Relaxed crystal structures

YbCN3H3 (P63/m), relaxed in PBE:
{"group": "P6_3/m", "cell": {"a": 5.37, "c": 6.712}, "sites": [["Yb", "2b", 0, 0, 0], ["C", "2c", "1/3", "2/3", 0.25], ["N", "6h", 0.1082, 0.3907, 0.25], ["H", "6h", 0.4804, 0.0761, 0.25]]}

FeCN2 (P63/mmc), relaxed in PBE:
{"group": "P6_3/mmc", "cell": {"a": 3.121, "c": 9.635}, "sites": [["Fe", "2a", 0, 0, 0], ["C", "2c", "1/3", "2/3", 0.25], ["N", "4f", "1/3", "2/3", 0.1217]]}

Ti3TaC2N2 (R-3m), relaxed in PBE:
{"group": "R-3m", "cell": {"a": 3.066, "c": 29.963}, "sites": [["Ta", "3a", 0, 0, 0], ["Ti", "3b", 0, 0, 0.5], ["Ti", "6c", 0, 0, 0.2487], ["C", "6c", 0, 0, 0.3773], ["N", "6c", 0, 0, 0.1266]]}

W2Si2CN4 (P63/mmc), relaxed in PBE:
{"group": "P6_3/mmc", "cell": {"a": 2.919, "c": 27.451}, "sites": [["W", "4e", 0, 0, 0.1988], ["C", "2c", "1/3", "2/3", 0.25], ["N", "4f", "1/3", "2/3", 0.1528], ["Si", "4f", "1/3", "2/3", 0.0891], ["N", "4f", "2/3", "1/3", 0.0708]]}

LiW2CN2 (P63/mmc), relaxed in PBE:
{"group": "P6_3/mmc", "cell": {"a": 2.922, "c": 16.223}, "sites": [["Li", "2a", 0, 0, 0], ["W", "4f", "2/3", "1/3", 0.1621], ["C", "2c", "1/3", "2/3", 0.25], ["N", "4f", "1/3", "2/3", 0.0872]]}

LiTa2CN2 (P-3m1), relaxed in PBE:
{"group": "P-3m1", "cell": {"a": 3.116, "c": 7.704}, "sites": [["Li", "1a", 0, 0, 0], ["N", "2d", "1/3", "2/3", 0.1845], ["Ta", "2d", "2/3", "1/3", 0.3288], ["C", "1b", 0, 0, 0.5]]}

LiTaN2 (R-3m), relaxed in PBE:
{"group": "R-3m", "cell": {"a": 3.095, "c": 15.273}, "sites": [["Ta", "3a", 0, 0, 0], ["Li", "3b", 0, 0, 0.5], ["N", "6c", 0, 0, 0.2606]]}

Ti2CN (Fd-3m), relaxed in PBE:
{"group": "Fd-3m", "origin": 2, "cell": {"a": 8.579}, "sites": [["Ti", "32e", 0.2493, 0.2493, 0.2493], ["C", "16c", 0, 0, 0], ["N", "16d", 0.5, 0.5, 0.5]]}

TaMoCN (P3m1), relaxed in PBE:
{"group": "P3m1", "cell": {"a": 2.937, "c": 5.739}, "sites": [["Ta", "1a", 0, 0, 0], ["Mo", "1a", 0, 0, 0.4978], ["C", "1b", "1/3", "2/3", 0.2615], ["N", "1b", "1/3", "2/3", 0.7415]]}

NaW2CN2 (P63/mmc), relaxed in PBE:
{"group": "P6_3/mmc", "cell": {"a": 2.948, "c": 17.457}, "sites": [["Na", "2a", 0, 0, 0], ["W", "4f", "2/3", "1/3", 0.1686], ["C", "2c", "1/3", "2/3", 0.25], ["N", "4f", "1/3", "2/3", 0.0996]]}
